Relaxed structures from a DFT study of the etch step HF(g) → F (on 1 Zr) + H (on 1 O) (HF splitting its H-F bond, starting over Zr and O) on hydroxylated monoclinic ZrO2(-111), with 4.5 bridging OH per nm²

They can include metastable forms, forms that only their symmetry keeps from distorting, and reference structures, such as a clean host or a free molecule. Many lattices were held, and may come from another functional. Learned potentials proposed many of the starting structures, and made any amorphous part.

A slab (1 F, 13 H, 78 O and 36 Zr atoms), relaxed in r2SCAN+rVV10 with the first 45 atoms held:
128
Lattice="11.9703 0 0 -4.9808 11.1149 0 0 0 25" pbc="T T F"
H 0.136 2.003 6.001
H 6.455 5.707 6.001
H 0.808 9.414 6
H 7.439 2.711 6.131
H 1.79 6.416 6.131
H -3.862 10.115 6.135
O -0.314 2.757 6.399
O 6.005 6.461 6.4
O 0.357 10.167 6.4
O 7.946 3.331 6.665
O 2.297 7.037 6.664
O -3.355 10.739 6.665
O 10.665 0.424 7.316
O 5.014 4.129 7.315
O -0.636 7.834 7.316
O 4.149 0.677 7.63
O 8.146 0.699 7.563
Zr 9.684 2.355 7.648
O -1.501 4.382 7.631
O 2.496 4.404 7.561
Zr 4.033 6.059 7.648
O -3.155 8.109 7.562
O 4.819 8.087 7.63
Zr -1.617 9.764 7.647
Zr 3.741 2.632 8.046
Zr -1.91 6.337 8.046
Zr 4.411 10.042 8.046
Zr 6.226 0.108 8.101
Zr 0.575 3.813 8.1
Zr 6.894 7.518 8.101
O 1.751 2.014 8.175
O 8.07 5.719 8.178
O 2.42 9.424 8.178
Zr 0.501 0.4 8.405
Zr 6.821 4.106 8.405
Zr 1.17 7.811 8.405
O 5.89 2.14 8.743
O 0.24 5.845 8.743
O 6.559 9.55 8.743
O -0.659 2.231 9.026
O 5.661 5.936 9.027
O 0.01 9.641 9.027
O 8.57 3.07 9.241
O 2.919 6.775 9.241
O -2.731 10.48 9.241
O 3.802 3.012 9.987
O -1.848 6.732 9.982
O 4.467 10.433 9.999
O 6.7 0.195 10.333
O 1.033 3.895 10.308
O 7.347 7.616 10.321
O 0.244 0.319 10.546
O 6.56 4.019 10.548
O 0.916 7.729 10.551
Zr 5.571 2.024 10.845
Zr -0.088 5.733 10.839
Zr 6.21 9.465 10.883
O 4.25 0.462 10.992
O -1.409 4.174 10.995
O 4.907 7.87 11.007
Zr -0.287 2.341 11.17
Zr 6.034 6.055 11.163
Zr 0.399 9.757 11.176
Zr 8.615 3.567 11.258
Zr 2.968 7.254 11.263
Zr -2.676 10.973 11.251
O 9.741 1.74 11.429
O 4.096 5.421 11.432
O -1.549 9.141 11.434
Zr 8.462 0.146 11.631
Zr 2.769 3.853 11.576
Zr -2.881 7.573 11.564
O 1.772 1.873 11.884
O 8.076 5.606 11.874
O 2.464 9.28 11.904
O 7.313 1.995 12.124
O 1.639 5.682 12.1
O -3.98 9.41 12.114
O 4.523 2.853 12.438
O -1.128 6.572 12.432
O 5.223 10.289 12.49
O -0.213 2.869 13.189
O 6.099 6.604 13.211
O 0.473 10.283 13.195
O 8.987 3.732 13.379
O 3.323 7.302 13.384
O -2.264 11.094 13.391
O 2.445 3.753 13.683
O -3.197 7.481 13.687
O 8.094 0.06 13.76
Zr 1.508 1.779 14.026
Zr 7.843 5.502 14.025
Zr 2.234 9.175 14.025
O 0.281 0.131 14.194
O 6.555 3.905 14.18
O 0.931 7.597 14.219
Zr 7.74 2.134 14.304
Zr 2.081 5.78 14.312
Zr -3.418 9.515 14.285
Zr 4.576 3.257 14.37
Zr -1.051 6.982 14.36
Zr 5.244 10.812 14.54
O 9.806 1.641 14.68
Zr -1.357 3.603 14.769
O 0.164 5.221 14.846
O 4.153 5.207 14.833
Zr 4.928 7.152 14.796
O -1.421 8.957 14.763
Zr -0.631 10.99 14.789
O 5.827 1.522 14.881
O 4.079 9.091 15.004
O 3.31 1.773 15.123
O -2.336 5.51 15.128
O 6.706 8.774 15.178
O 0.361 2.568 15.731
O 6.68 6.161 15.78
O 1.098 9.973 15.761
O 8.609 3.189 16.001
O 2.932 6.844 16.022
H 6.484 9.288 15.99
O -2.625 10.548 16.019
H 7.184 6.816 16.279
H 1.615 10.565 16.32
H 1.858 0.146 16.44
H 0.855 3.045 16.404
H 8.155 3.918 16.441
H 2.473 7.588 16.431
F 5.704 10.708 16.506

A slab (1 F, 13 H, 78 O and 36 Zr atoms), relaxed in r2SCAN+rVV10 with the first 45 atoms held:
128
Lattice="11.9703 0 0 -4.9808 11.1149 0 0 0 25" pbc="T T F"
H 0.136 2.003 6.001
H 6.455 5.707 6.001
H 0.808 9.414 6
H 7.439 2.711 6.131
H 1.79 6.416 6.131
H -3.862 10.115 6.135
O -0.314 2.757 6.399
O 6.005 6.461 6.4
O 0.357 10.167 6.4
O 7.946 3.331 6.665
O 2.297 7.037 6.664
O -3.355 10.739 6.665
O 10.665 0.424 7.316
O 5.014 4.129 7.315
O -0.636 7.834 7.316
O 4.149 0.677 7.63
O 8.146 0.699 7.563
Zr 9.684 2.355 7.648
O -1.501 4.382 7.631
O 2.496 4.404 7.561
Zr 4.033 6.059 7.648
O -3.155 8.109 7.562
O 4.819 8.087 7.63
Zr -1.617 9.764 7.647
Zr 3.741 2.632 8.046
Zr -1.91 6.337 8.046
Zr 4.411 10.042 8.046
Zr 6.226 0.108 8.101
Zr 0.575 3.813 8.1
Zr 6.894 7.518 8.101
O 1.751 2.014 8.175
O 8.07 5.719 8.178
O 2.42 9.424 8.178
Zr 0.501 0.4 8.405
Zr 6.821 4.106 8.405
Zr 1.17 7.811 8.405
O 5.89 2.14 8.743
O 0.24 5.845 8.743
O 6.559 9.55 8.743
O -0.659 2.231 9.026
O 5.661 5.936 9.027
O 0.01 9.641 9.027
O 8.57 3.07 9.241
O 2.919 6.775 9.241
O -2.731 10.48 9.241
O 3.799 3.012 9.99
O -1.849 6.716 9.988
O 4.466 10.427 9.996
O 6.693 0.197 10.329
O 1.035 3.901 10.318
O 7.348 7.61 10.316
O 0.241 0.317 10.547
O 6.559 4.016 10.546
O 0.913 7.722 10.549
Zr 5.561 2.027 10.846
Zr -0.085 5.735 10.847
Zr 6.218 9.451 10.863
O 4.251 0.461 11.008
O -1.406 4.169 11.011
O 4.91 7.873 11.016
Zr -0.288 2.34 11.174
Zr 6.035 6.05 11.165
Zr 0.394 9.751 11.173
Zr 8.614 3.561 11.254
Zr 2.967 7.259 11.268
Zr -2.678 10.959 11.253
O 9.74 1.734 11.423
O 4.088 5.43 11.419
O -1.553 9.132 11.415
Zr 8.44 0.149 11.615
Zr 2.774 3.865 11.586
Zr -2.877 7.567 11.576
O 1.787 1.872 11.87
O 8.083 5.59 11.872
O 2.445 9.28 11.895
O 7.307 1.996 12.124
O 1.649 5.694 12.122
O -3.989 9.4 12.097
O 4.537 2.877 12.447
O -1.114 6.577 12.447
O 5.198 10.282 12.474
O -0.191 2.862 13.201
O 6.082 6.537 13.198
O 0.441 10.232 13.204
O 8.975 3.711 13.383
O 3.331 7.359 13.406
O -2.281 11.08 13.383
O 8.071 0.033 13.723
O 2.442 3.741 13.696
O -3.211 7.46 13.678
Zr 1.547 1.756 13.982
Zr 7.821 5.505 14.02
Zr 2.193 9.183 14.036
O 0.273 0.175 14.12
Zr 7.747 2.09 14.309
O 6.579 3.885 14.273
Zr 2.106 5.777 14.344
O 0.93 7.566 14.285
Zr -3.555 9.491 14.305
Zr 4.589 3.257 14.388
Zr -1.06 6.969 14.385
Zr 5.272 10.69 14.456
O 9.816 1.573 14.639
Zr -1.392 3.577 14.738
O 4.177 5.217 14.798
Zr 4.96 7.252 14.796
O -1.47 8.924 14.789
O 6.516 8.894 14.842
Zr -0.685 10.944 14.791
O 5.823 1.488 14.868
O 0.179 5.153 14.881
O 3.3 1.76 15.135
O -2.35 5.487 15.126
O 3.991 9.162 15.131
O 0.232 2.355 15.848
O 6.697 6.278 15.77
O 1.05 9.964 15.774
O 8.68 3.119 16.02
O 2.998 6.834 16.043
O -2.685 10.537 16.008
H -0.42 1.161 16.324
H 7.207 6.906 16.295
H 1.564 10.591 16.298
H 8.235 3.862 16.445
H 2.546 7.587 16.444
H 1.829 0.14 16.451
H 0.714 2.839 16.531
F 11.111 0.271 16.568

A slab (1 F, 13 H, 78 O and 36 Zr atoms), relaxed in r2SCAN+rVV10 with the first 45 atoms held:
128
Lattice="11.9703 0 0 -4.9808 11.1149 0 0 0 25" pbc="T T F"
H 0.136 2.003 6.001
H 6.455 5.707 6.001
H 0.808 9.414 6
H 7.439 2.711 6.131
H 1.79 6.416 6.131
H -3.862 10.115 6.135
O -0.314 2.757 6.399
O 6.005 6.461 6.4
O 0.357 10.167 6.4
O 7.946 3.331 6.665
O 2.297 7.037 6.664
O -3.355 10.739 6.665
O 10.665 0.424 7.316
O 5.014 4.129 7.315
O -0.636 7.834 7.316
O 4.149 0.677 7.63
O 8.146 0.699 7.563
Zr 9.684 2.355 7.648
O -1.501 4.382 7.631
O 2.496 4.404 7.561
Zr 4.033 6.059 7.648
O -3.155 8.109 7.562
O 4.819 8.087 7.63
Zr -1.617 9.764 7.647
Zr 3.741 2.632 8.046
Zr -1.91 6.337 8.046
Zr 4.411 10.042 8.046
Zr 6.226 0.108 8.101
Zr 0.575 3.813 8.1
Zr 6.894 7.518 8.101
O 1.751 2.014 8.175
O 8.07 5.719 8.178
O 2.42 9.424 8.178
Zr 0.501 0.4 8.405
Zr 6.821 4.106 8.405
Zr 1.17 7.811 8.405
O 5.89 2.14 8.743
O 0.24 5.845 8.743
O 6.559 9.55 8.743
O -0.659 2.231 9.026
O 5.661 5.936 9.027
O 0.01 9.641 9.027
O 8.57 3.07 9.241
O 2.919 6.775 9.241
O -2.731 10.48 9.241
O 3.798 3.001 9.989
O -1.857 6.721 9.994
O 4.471 10.438 9.997
O 6.693 0.198 10.326
O 1.03 3.899 10.302
O 7.349 7.61 10.336
O 0.243 0.313 10.543
O 6.568 4.016 10.549
O 0.91 7.724 10.55
Zr 5.563 2.022 10.843
Zr -0.095 5.737 10.846
Zr 6.202 9.462 10.901
O 4.246 0.466 11.023
O -1.415 4.173 11.004
O 4.91 7.873 11.027
Zr -0.272 2.327 11.123
Zr 6.038 6.049 11.167
Zr 0.396 9.755 11.168
Zr 8.616 3.564 11.266
Zr 2.964 7.254 11.261
Zr -2.679 10.955 11.258
O 4.084 5.429 11.397
O -1.561 9.13 11.419
O 9.749 1.749 11.45
Zr 8.475 0.136 11.627
Zr 2.774 3.863 11.58
Zr -2.886 7.564 11.599
O 1.791 1.867 11.866
O 8.084 5.585 11.898
O 2.454 9.289 11.89
O 7.3 1.98 12.136
O 1.64 5.684 12.103
O -3.997 9.407 12.131
O 4.572 2.928 12.442
O -1.126 6.566 12.465
O 5.207 10.311 12.497
O -0.156 2.913 13.112
O 6.078 6.495 13.209
O 0.431 10.22 13.184
O 8.907 3.699 13.425
O 3.315 7.325 13.376
O -2.32 11.08 13.399
O 2.451 3.748 13.685
O -3.221 7.451 13.721
O 8.127 0.056 13.758
Zr 1.548 1.77 14.015
Zr 2.178 9.169 14.015
Zr 7.816 5.494 14.063
O 0.222 0.226 14.253
Zr 7.707 2.048 14.282
Zr 2.134 5.794 14.319
O 0.92 7.587 14.276
Zr -3.581 9.508 14.334
Zr 4.58 3.252 14.392
Zr -1.07 6.975 14.403
O 6.617 3.85 14.523
Zr -1.236 3.609 14.617
Zr 5.238 10.738 14.62
O 5.743 1.446 14.722
O 9.755 1.795 14.839
O 4.181 5.22 14.798
Zr 4.956 7.254 14.793
O -1.478 8.925 14.806
Zr -0.696 10.946 14.776
O 0.204 5.223 14.855
O 6.494 8.936 14.876
O 3.97 9.104 15.036
O 3.295 1.778 15.148
O -2.335 5.412 15.145
O 0.395 2.603 15.708
O 6.694 6.337 15.779
O 1.074 10.008 15.753
O 3.001 6.841 16.032
O -2.693 10.554 16.02
H 1.645 10.692 16.129
H 0.906 3.219 16.244
H 7.189 6.97 16.311
H 1.82 0.172 16.44
H 2.559 7.601 16.429
O 7.894 1.474 16.538
F 4.961 11.034 16.629
H 8.727 0.953 16.747
H 7.257 1.407 17.254

A slab (1 F, 13 H, 78 O and 36 Zr atoms), relaxed in r2SCAN+rVV10 with the first 45 atoms held:
128
Lattice="11.9703 0 0 -4.9808 11.1149 0 0 0 25" pbc="T T F"
H 0.136 2.003 6.001
H 6.455 5.707 6.001
H 0.808 9.414 6
H 7.439 2.711 6.131
H 1.79 6.416 6.131
H -3.862 10.115 6.135
O -0.314 2.757 6.399
O 6.005 6.461 6.4
O 0.357 10.167 6.4
O 7.946 3.331 6.665
O 2.297 7.037 6.664
O -3.355 10.739 6.665
O 10.665 0.424 7.316
O 5.014 4.129 7.315
O -0.636 7.834 7.316
O 4.149 0.677 7.63
O 8.146 0.699 7.563
Zr 9.684 2.355 7.648
O -1.501 4.382 7.631
O 2.496 4.404 7.561
Zr 4.033 6.059 7.648
O -3.155 8.109 7.562
O 4.819 8.087 7.63
Zr -1.617 9.764 7.647
Zr 3.741 2.632 8.046
Zr -1.91 6.337 8.046
Zr 4.411 10.042 8.046
Zr 6.226 0.108 8.101
Zr 0.575 3.813 8.1
Zr 6.894 7.518 8.101
O 1.751 2.014 8.175
O 8.07 5.719 8.178
O 2.42 9.424 8.178
Zr 0.501 0.4 8.405
Zr 6.821 4.106 8.405
Zr 1.17 7.811 8.405
O 5.89 2.14 8.743
O 0.24 5.845 8.743
O 6.559 9.55 8.743
O -0.659 2.231 9.026
O 5.661 5.936 9.027
O 0.01 9.641 9.027
O 8.57 3.07 9.241
O 2.919 6.775 9.241
O -2.731 10.48 9.241
O 3.798 3.015 9.989
O -1.852 6.719 9.989
O 4.467 10.423 9.992
O 6.686 0.198 10.318
O 1.035 3.902 10.318
O 7.354 7.607 10.318
O 0.242 0.314 10.548
O 6.561 4.018 10.548
O 0.91 7.723 10.546
Zr 5.562 2.03 10.847
Zr -0.089 5.735 10.845
Zr 6.232 9.442 10.846
O 4.247 0.463 11.012
O -1.407 4.167 11.008
O 4.918 7.873 11.014
Zr -0.284 2.342 11.172
Zr 6.038 6.044 11.17
Zr 0.385 9.751 11.165
Zr 8.616 3.553 11.268
Zr 2.97 7.263 11.263
Zr -2.681 10.967 11.266
O 9.743 1.724 11.422
O 4.092 5.434 11.425
O -1.56 9.135 11.421
Zr 8.424 0.16 11.593
Zr 2.773 3.863 11.586
Zr -2.877 7.567 11.587
O 1.781 1.876 11.883
O 8.092 5.581 11.885
O 2.438 9.287 11.879
O 7.303 1.989 12.121
O 1.656 5.702 12.112
O -3.998 9.404 12.114
O 4.54 2.884 12.442
O -1.12 6.578 12.442
O 5.205 10.284 12.451
O -0.211 2.851 13.191
O 6.092 6.533 13.203
O 0.438 10.238 13.198
O 8.99 3.668 13.397
O 3.354 7.391 13.407
O -2.304 11.073 13.4
O 8.101 0.036 13.703
O 2.451 3.756 13.693
O -3.211 7.458 13.693
Zr 1.532 1.786 14.026
Zr 7.847 5.48 14.029
Zr 2.162 9.193 14.014
O 0.269 0.18 14.246
O 0.929 7.579 14.225
O 6.595 3.875 14.282
Zr 2.11 5.789 14.327
Zr -3.534 9.496 14.328
Zr 7.771 2.077 14.353
Zr 4.605 3.255 14.382
Zr -1.059 6.967 14.381
Zr 5.28 10.689 14.382
O 9.862 1.534 14.74
O 5.831 1.488 14.843
Zr -1.344 3.549 14.786
O 4.196 5.225 14.793
Zr 4.972 7.227 14.795
O -1.47 8.924 14.795
Zr -0.677 10.954 14.805
O 0.192 5.203 14.871
O 6.495 8.909 14.861
O 3.322 1.767 15.127
O -2.328 5.471 15.123
O 3.969 9.171 15.188
O 1.048 9.963 15.749
O 0.393 2.561 15.758
O 6.714 6.266 15.77
O 8.687 3.132 16.027
O 2.973 6.821 16.036
O -2.654 10.551 16.03
H 0.9 3.158 16.32
H 7.223 6.882 16.309
H 3.651 9.976 16.349
H 1.607 10.487 16.345
H 1.875 0.184 16.438
H 8.24 3.875 16.45
H 2.501 7.553 16.452
F 3.439 10.733 16.965

A slab (1 F, 13 H, 78 O and 36 Zr atoms), relaxed in r2SCAN+rVV10 with the first 45 atoms held:
128
Lattice="11.9703 0 0 -4.9808 11.1149 0 0 0 25" pbc="T T F"
H 0.136 2.003 6.001
H 6.455 5.707 6.001
H 0.808 9.414 6
H 7.439 2.711 6.131
H 1.79 6.416 6.131
H -3.862 10.115 6.135
O -0.314 2.757 6.399
O 6.005 6.461 6.4
O 0.357 10.167 6.4
O 7.946 3.331 6.665
O 2.297 7.037 6.664
O -3.355 10.739 6.665
O 10.665 0.424 7.316
O 5.014 4.129 7.315
O -0.636 7.834 7.316
O 4.149 0.677 7.63
O 8.146 0.699 7.563
Zr 9.684 2.355 7.648
O -1.501 4.382 7.631
O 2.496 4.404 7.561
Zr 4.033 6.059 7.648
O -3.155 8.109 7.562
O 4.819 8.087 7.63
Zr -1.617 9.764 7.647
Zr 3.741 2.632 8.046
Zr -1.91 6.337 8.046
Zr 4.411 10.042 8.046
Zr 6.226 0.108 8.101
Zr 0.575 3.813 8.1
Zr 6.894 7.518 8.101
O 1.751 2.014 8.175
O 8.07 5.719 8.178
O 2.42 9.424 8.178
Zr 0.501 0.4 8.405
Zr 6.821 4.106 8.405
Zr 1.17 7.811 8.405
O 5.89 2.14 8.743
O 0.24 5.845 8.743
O 6.559 9.55 8.743
O -0.659 2.231 9.026
O 5.661 5.936 9.027
O 0.01 9.641 9.027
O 8.57 3.07 9.241
O 2.919 6.775 9.241
O -2.731 10.48 9.241
O 3.789 3.005 9.98
O -1.855 6.71 9.995
O 4.464 10.433 9.997
O 6.691 0.184 10.323
O 1.021 3.9 10.301
O 7.351 7.593 10.335
O 0.244 0.313 10.539
O 6.566 4.017 10.549
O 0.923 7.736 10.555
Zr 5.573 2.022 10.848
Zr -0.097 5.734 10.841
Zr 6.211 9.453 10.873
O 4.249 0.469 11.038
O 4.917 7.868 11.031
Zr -0.275 2.325 11.13
O -1.408 4.168 11.057
Zr 6.035 6.035 11.168
Zr 0.403 9.756 11.172
Zr 8.606 3.53 11.296
Zr 2.968 7.273 11.267
Zr -2.676 10.959 11.25
O 9.757 1.731 11.431
O 4.072 5.445 11.389
O -1.563 9.129 11.413
Zr 8.466 0.154 11.641
Zr 2.77 3.872 11.562
Zr -2.884 7.561 11.589
O 1.773 1.874 11.873
O 8.095 5.556 11.918
O 2.465 9.313 11.938
O 7.295 1.971 12.109
O 1.631 5.695 12.104
O -3.991 9.407 12.111
O 4.543 2.971 12.402
O -1.111 6.582 12.461
O 5.225 10.28 12.467
O -0.232 2.807 13.167
O 6.068 6.441 13.215
O 0.423 10.181 13.187
O 3.31 7.322 13.389
O -2.33 11.08 13.395
O 8.93 3.625 13.483
O 2.416 3.746 13.671
O -3.222 7.455 13.696
O 8.288 0.138 13.806
Zr 1.517 1.761 14.019
Zr 7.808 5.461 14.061
Zr 2.142 9.208 14.066
O 0.22 0.182 14.259
Zr 2.134 5.8 14.307
O 0.934 7.613 14.322
Zr -3.54 9.5 14.301
Zr 4.531 3.236 14.356
Zr -1.079 7.018 14.386
O 5.638 1.433 14.455
Zr 7.604 2.031 14.49
O 6.57 3.85 14.53
Zr 5.304 10.505 14.546
Zr -1.207 3.744 14.64
O 4.155 5.205 14.776
O 0.189 5.271 14.849
Zr 4.932 7.175 14.809
O 6.493 8.841 14.786
O -1.488 8.945 14.786
Zr -0.704 10.964 14.789
O -2.345 5.491 15.134
O 3.962 9.043 15.104
O 3.257 1.786 15.167
O 9.561 2.305 15.527
O 0.381 2.629 15.692
O 1.066 10.121 15.725
O 6.689 6.296 15.781
O -2.71 10.532 16.019
O 2.996 6.78 16.056
H 1.584 10.895 16.113
H 9.894 1.638 16.168
H 1.785 0.134 16.445
F 10.259 0.095 16.447
O 7.307 1.215 16.367
H 0.887 3.078 16.376
H 7.189 6.881 16.36
H 2.569 7.546 16.459
H 8.045 1.116 16.977

A slab (1 F, 13 H, 78 O and 36 Zr atoms), relaxed in r2SCAN+rVV10 with the first 45 atoms held:
128
Lattice="11.9703 0 0 -4.9808 11.1149 0 0 0 25" pbc="T T F"
H 0.136 2.003 6.001
H 6.455 5.707 6.001
H 0.808 9.414 6
H 7.439 2.711 6.131
H 1.79 6.416 6.131
H -3.862 10.115 6.135
O -0.314 2.757 6.399
O 6.005 6.461 6.4
O 0.357 10.167 6.4
O 7.946 3.331 6.665
O 2.297 7.037 6.664
O -3.355 10.739 6.665
O 10.665 0.424 7.316
O 5.014 4.129 7.315
O -0.636 7.834 7.316
O 4.149 0.677 7.63
O 8.146 0.699 7.563
Zr 9.684 2.355 7.648
O -1.501 4.382 7.631
O 2.496 4.404 7.561
Zr 4.033 6.059 7.648
O -3.155 8.109 7.562
O 4.819 8.087 7.63
Zr -1.617 9.764 7.647
Zr 3.741 2.632 8.046
Zr -1.91 6.337 8.046
Zr 4.411 10.042 8.046
Zr 6.226 0.108 8.101
Zr 0.575 3.813 8.1
Zr 6.894 7.518 8.101
O 1.751 2.014 8.175
O 8.07 5.719 8.178
O 2.42 9.424 8.178
Zr 0.501 0.4 8.405
Zr 6.821 4.106 8.405
Zr 1.17 7.811 8.405
O 5.89 2.14 8.743
O 0.24 5.845 8.743
O 6.559 9.55 8.743
O -0.659 2.231 9.026
O 5.661 5.936 9.027
O 0.01 9.641 9.027
O 8.57 3.07 9.241
O 2.919 6.775 9.241
O -2.731 10.48 9.241
O 3.799 3.02 9.977
O -1.849 6.728 9.989
O 4.465 10.448 9.998
O 6.694 0.188 10.324
O 1.027 3.9 10.299
O 7.352 7.601 10.332
O 0.241 0.317 10.54
O 6.565 4.017 10.549
O 0.92 7.738 10.551
Zr 5.574 2.019 10.84
Zr -0.093 5.739 10.841
Zr 6.201 9.46 10.889
O 4.246 0.462 10.997
O -1.412 4.172 11.015
O 4.909 7.869 11.003
Zr -0.278 2.332 11.129
Zr 6.041 6.042 11.17
Zr 0.398 9.764 11.172
Zr 8.612 3.545 11.278
Zr 2.97 7.267 11.26
Zr -2.678 10.964 11.251
O 4.09 5.43 11.422
O -1.552 9.136 11.43
O 9.761 1.74 11.462
Zr 8.468 0.149 11.646
Zr 2.768 3.864 11.561
Zr -2.882 7.571 11.581
O 1.767 1.876 11.87
O 8.108 5.568 11.898
O 2.454 9.307 11.919
O 7.303 1.979 12.103
O 1.643 5.697 12.094
O -3.989 9.412 12.108
O 4.497 2.857 12.412
O -1.113 6.578 12.451
O 5.199 10.28 12.484
O -0.184 2.911 13.149
O 6.106 6.553 13.189
O 0.452 10.279 13.201
O 3.334 7.342 13.378
O -2.304 11.091 13.389
O 8.99 3.65 13.47
O 2.44 3.765 13.677
O -3.202 7.464 13.692
O 8.186 0.118 13.815
Zr 1.532 1.77 14.012
Zr 7.838 5.487 14.037
Zr 2.186 9.209 14.037
O 6.526 3.909 14.129
O 0.242 0.199 14.208
Zr 4.546 3.27 14.34
Zr 2.151 5.814 14.301
O 0.938 7.617 14.255
Zr -3.556 9.51 14.307
Zr 7.658 2.127 14.382
Zr -1.063 7.024 14.375
Zr 5.286 10.623 14.601
Zr -1.189 3.715 14.656
O 5.743 1.511 14.791
O 4.185 5.228 14.779
O 0.207 5.257 14.837
Zr 4.973 7.234 14.777
O 6.51 8.873 14.812
O -1.472 8.96 14.784
Zr -0.703 10.978 14.787
O 9.868 1.737 15.031
O 3.275 1.782 15.135
O -2.311 5.485 15.125
O 3.969 9.081 15.082
O 0.397 2.631 15.725
O 6.697 6.242 15.762
O 1.05 10.012 15.764
H 9.917 1.552 15.989
O 2.983 6.81 16.035
O -2.707 10.552 16.011
O 8.017 2.884 16.243
H 0.939 3.149 16.329
H 1.777 0.142 16.447
H 7.203 6.793 16.371
H 2.542 7.566 16.441
H 1.563 10.576 16.354
F 5.392 10.946 16.575
H 7.387 3.449 16.7

A slab (1 F, 13 H, 78 O and 36 Zr atoms), relaxed in r2SCAN+rVV10 with the first 45 atoms held:
128
Lattice="11.9703 0 0 -4.9808 11.1149 0 0 0 25" pbc="T T F"
H 0.136 2.003 6.001
H 6.455 5.707 6.001
H 0.808 9.414 6
H 7.439 2.711 6.131
H 1.79 6.416 6.131
H -3.862 10.115 6.135
O -0.314 2.757 6.399
O 6.005 6.461 6.4
O 0.357 10.167 6.4
O 7.946 3.331 6.665
O 2.297 7.037 6.664
O -3.355 10.739 6.665
O 10.665 0.424 7.316
O 5.014 4.129 7.315
O -0.636 7.834 7.316
O 4.149 0.677 7.63
O 8.146 0.699 7.563
Zr 9.684 2.355 7.648
O -1.501 4.382 7.631
O 2.496 4.404 7.561
Zr 4.033 6.059 7.648
O -3.155 8.109 7.562
O 4.819 8.087 7.63
Zr -1.617 9.764 7.647
Zr 3.741 2.632 8.046
Zr -1.91 6.337 8.046
Zr 4.411 10.042 8.046
Zr 6.226 0.108 8.101
Zr 0.575 3.813 8.1
Zr 6.894 7.518 8.101
O 1.751 2.014 8.175
O 8.07 5.719 8.178
O 2.42 9.424 8.178
Zr 0.501 0.4 8.405
Zr 6.821 4.106 8.405
Zr 1.17 7.811 8.405
O 5.89 2.14 8.743
O 0.24 5.845 8.743
O 6.559 9.55 8.743
O -0.659 2.231 9.026
O 5.661 5.936 9.027
O 0.01 9.641 9.027
O 8.57 3.07 9.241
O 2.919 6.775 9.241
O -2.731 10.48 9.241
O 3.799 3.009 9.987
O -1.847 6.731 9.983
O 4.463 10.439 9.998
O 6.698 0.198 10.335
O 1.032 3.896 10.306
O 7.347 7.607 10.323
O 0.241 0.322 10.544
O 6.563 4.012 10.55
O 0.918 7.734 10.551
Zr 5.57 2.022 10.845
Zr -0.088 5.737 10.838
Zr 6.205 9.459 10.879
O 4.246 0.465 10.997
O -1.409 4.173 10.999
O 4.908 7.867 11.01
Zr -0.283 2.339 11.157
Zr 6.037 6.044 11.162
Zr 0.396 9.764 11.172
Zr 8.618 3.557 11.262
Zr 2.968 7.257 11.263
Zr -2.681 10.971 11.257
O 9.748 1.738 11.45
O 4.089 5.421 11.415
O -1.55 9.142 11.43
Zr 8.467 0.142 11.646
Zr 2.769 3.857 11.575
Zr -2.882 7.579 11.567
O 1.762 1.878 11.89
O 8.1 5.583 11.876
O 2.45 9.293 11.915
O 7.308 1.989 12.138
O 1.641 5.687 12.099
O -3.989 9.416 12.1
O 4.519 2.857 12.435
O -1.117 6.582 12.433
O 5.199 10.275 12.478
O -0.214 2.893 13.183
O 6.097 6.531 13.189
O 0.453 10.29 13.2
O 9.006 3.684 13.408
O 3.327 7.316 13.381
O -2.301 11.091 13.392
O 2.442 3.757 13.69
O -3.201 7.473 13.671
O 8.152 0.085 13.797
Zr 1.508 1.777 14.029
Zr 7.843 5.5 14.016
Zr 2.187 9.197 14.031
O 0.26 0.171 14.226
O 6.558 3.9 14.182
O 0.934 7.604 14.245
Zr 7.701 2.129 14.328
Zr 2.124 5.794 14.311
Zr -3.538 9.508 14.307
Zr 4.569 3.261 14.367
Zr -1.061 7.021 14.356
Zr 5.299 10.566 14.581
Zr -1.284 3.702 14.723
O 0.174 5.239 14.833
O 4.187 5.21 14.798
Zr 4.964 7.199 14.781
O 6.525 8.843 14.818
O -1.463 8.962 14.777
Zr -0.695 10.969 14.792
O 5.818 1.529 14.877
O 9.901 1.625 14.87
O 3.298 1.769 15.128
O -2.326 5.529 15.118
O 3.967 9.046 15.078
O 0.354 2.613 15.746
H 9.94 1.485 15.84
O 6.713 6.236 15.764
O 1.049 9.988 15.763
O 8.554 3.159 16.029
O 2.956 6.783 16.041
O -2.68 10.544 16.021
H 7.214 6.854 16.31
H 1.568 10.563 16.337
H 0.872 3.116 16.383
H 2.512 7.542 16.441
H 1.81 0.138 16.455
H 8.072 3.847 16.503
F 5.325 10.959 16.555
